Relaxed surfaces of Pt5Cu3P2 (I4/mmm)

Miller indices refer to the conventional cell with roughly a = 3.9 Å, c = 18.9 Å. A slab's termination, or an adsorbate's site, needn't be the most stable one. Unless it was free, the lattice is the bulk crystal's, which may come from another functional.

A (001) slab (12 Cu, 8 P and 20 Pt atoms), relaxed in r2SCAN with the first 20 atoms held:
40
Lattice="3.9111 0 0 0 7.8222 0 0 0 31.7813" pbc="T T F"
Cu 0 0 11.848
Pt 1.956 1.956 11.848
Cu 0 3.911 11.848
Pt 1.956 5.867 11.848
Pt 1.956 0 13.843
Pt 0 1.956 13.843
Pt 1.956 3.911 13.843
Pt 0 5.867 13.843
P 1.956 1.956 15.196
P 1.956 5.867 15.196
Cu 1.956 0 16.585
Cu 0 1.956 16.585
Cu 1.956 3.911 16.585
Cu 0 5.867 16.585
P 0 0 17.975
P 0 3.911 17.975
Pt 1.956 0 19.328
Pt 0 1.956 19.328
Pt 1.956 3.911 19.328
Pt 0 5.867 19.328
Cu 1.956 3.911 6.907
Cu 0 2.577 7.304
Cu 0 5.245 7.304
Cu 0 0 8.057
P 1.956 2.009 8.396
P 1.956 5.813 8.396
Pt 1.956 0 9.771
Pt 0 1.961 9.9
Pt 1.956 3.911 9.867
Pt 0 5.861 9.9
Pt 0 0 21.296
Pt 0 3.911 21.295
Cu 1.956 1.955 21.37
Cu 1.956 5.868 21.37
Pt 1.956 0 23.324
Pt 0 1.956 23.324
Pt 1.956 3.911 23.323
Pt 0 5.866 23.324
P 0 0 24.594
P 0 3.911 24.596

A (114) slab (30 Cu, 20 P and 50 Pt atoms), relaxed in r2SCAN:
100
Lattice="11.0623 0 0 2.7656 10.9717 0 0 0 26.1621" pbc="T T F"
P 5.531 0.069 7.518
P 11.063 0.069 7.518
Cu 5.531 2.342 8.181
Cu 11.062 2.342 8.181
Pt 4.125 9.299 8.19
Pt 6.94 9.299 8.19
Pt 9.656 9.299 8.19
Pt 12.471 9.299 8.19
Cu 2.766 6.883 8.427
Pt 5.531 6.895 8.394
Cu 8.298 6.883 8.427
Pt 11.062 6.895 8.394
Pt 1.338 4.573 8.526
Pt 4.194 4.572 8.526
Pt 6.869 4.573 8.526
Pt 9.725 4.572 8.526
P 2.766 2.759 8.831
P 8.297 2.759 8.831
Cu 1.467 0.705 9.366
Cu 4.068 0.704 9.369
Cu 6.998 0.705 9.366
Cu 9.599 0.704 9.369
P 5.532 9.703 9.969
P 11.063 9.703 9.969
Pt 4.16 7.82 10.594
Pt 6.902 7.819 10.594
Pt 9.691 7.82 10.594
Pt 12.433 7.819 10.594
Cu 5.531 5.389 10.732
Cu 11.062 5.389 10.732
Pt 1.382 2.948 10.81
Pt 4.146 2.947 10.811
Pt 6.914 2.948 10.81
Pt 9.677 2.947 10.811
Pt 2.765 5.388 10.789
Pt 8.297 5.388 10.789
P 5.531 1.087 11.333
P 11.062 1.087 11.333
Cu 4.151 10.206 11.854
Cu 6.912 10.205 11.854
Cu 9.682 10.206 11.854
Cu 12.443 10.205 11.854
P 2.765 8.304 12.413
P 8.297 8.304 12.413
Pt 4.138 6.408 12.966
Pt 6.922 6.408 12.965
Pt 9.669 6.408 12.966
Pt 12.453 6.408 12.965
Cu 2.766 4.001 13.081
Pt 5.531 4.001 13.081
Cu 8.297 4.001 13.081
Pt 11.062 4.001 13.081
Pt 1.393 1.594 13.196
Pt 4.14 1.594 13.197
Pt 6.924 1.594 13.196
Pt 9.671 1.594 13.197
P 5.531 10.669 13.749
P 11.062 10.669 13.749
Cu 4.146 8.767 14.308
Cu 6.916 8.768 14.308
Cu 9.677 8.767 14.308
Cu 12.447 8.768 14.308
P 5.531 6.914 14.829
P 11.062 6.914 14.829
Pt 2.766 2.613 15.373
Cu 5.532 2.613 15.43
Pt 8.297 2.613 15.373
Cu 11.063 2.613 15.43
Pt 1.385 5.055 15.351
Pt 4.149 5.054 15.352
Pt 6.916 5.055 15.351
Pt 9.68 5.054 15.352
Pt 1.371 0.182 15.568
Pt 4.16 0.182 15.568
Pt 6.903 0.182 15.568
Pt 9.691 0.182 15.568
P 2.765 9.27 16.193
P 8.296 9.27 16.193
Cu 4.065 7.296 16.796
Cu 6.995 7.297 16.793
Cu 9.596 7.296 16.796
Cu 12.526 7.297 16.793
P 2.765 5.242 17.331
P 8.296 5.242 17.331
Pt 1.337 3.43 17.636
Pt 4.193 3.429 17.636
Pt 6.868 3.43 17.636
Pt 9.724 3.429 17.636
Cu 2.765 1.118 17.735
Cu 8.296 1.118 17.735
Pt 5.531 1.106 17.768
Pt 11.062 1.106 17.768
Cu 5.531 5.66 17.981
Cu 11.062 5.66 17.981
Pt 4.172 9.674 17.972
Pt 6.888 9.675 17.972
Pt 9.703 9.674 17.972
Pt 12.419 9.675 17.972
P 5.531 7.932 18.644
P 11.062 7.932 18.644

A (118) slab (18 Cu, 12 P and 30 Pt atoms), relaxed in r2SCAN:
60
Lattice="5.5311 0 0 2.7656 14.5657 0 0 0 25.0146" pbc="T T F"
P 2.765 12.724 7.235
Pt 4.198 14.46 7.681
Pt 6.868 14.463 7.681
Pt 2.766 2.13 8.117
Cu 5.534 2.072 8.18
P 5.532 6.226 8.475
Cu 2.763 10.022 8.602
Pt 1.352 4.369 8.711
Pt 4.181 4.367 8.71
Cu 4.292 8.134 8.894
Cu 6.772 8.13 8.898
P 5.531 10.204 8.978
Pt 4.156 12.122 9.104
Pt 6.905 12.124 9.104
Pt 2.766 14.398 10.034
Cu 5.532 14.452 9.951
Pt 1.391 2.193 10.545
Pt 4.146 2.194 10.543
P 2.767 4.132 10.534
Cu 1.339 6.184 10.575
Cu 4.199 6.188 10.571
P 2.767 8.112 10.662
Pt 4.164 10.049 10.968
Pt 6.897 10.048 10.968
Cu 2.765 12.295 11.628
Pt 5.531 12.373 11.613
Pt 1.379 0.107 12.387
Pt 4.151 0.108 12.386
P 5.532 2.064 12.438
Cu 1.406 3.996 12.507
Cu 4.125 3.994 12.508
P 5.53 5.926 12.576
Pt 4.152 7.884 12.628
Pt 6.911 7.883 12.628
Pt 2.765 10.183 13.401
Cu 5.531 10.261 13.387
Pt 4.132 12.507 14.047
Pt 6.931 12.508 14.046
Cu 1.332 1.803 14.444
Cu 4.192 1.806 14.439
P 5.53 14.444 14.353
P 2.764 3.859 14.481
Pt 1.385 5.796 14.471
Pt 4.14 5.798 14.47
Pt 5.53 8.158 14.981
Cu 2.765 8.104 15.064
Pt 4.141 10.434 15.911
Pt 6.923 10.433 15.91
P 2.765 12.352 16.037
Cu 4.005 14.422 16.121
Cu 7.056 14.426 16.116
Pt 1.35 3.623 16.304
Pt 4.179 3.622 16.304
Cu 5.534 12.534 16.412
P 5.531 1.764 16.539
Cu 5.528 5.918 16.835
Pt 2.765 5.861 16.898
Pt 4.099 8.096 17.334
Pt 6.96 8.093 17.334
P 5.532 9.833 17.78
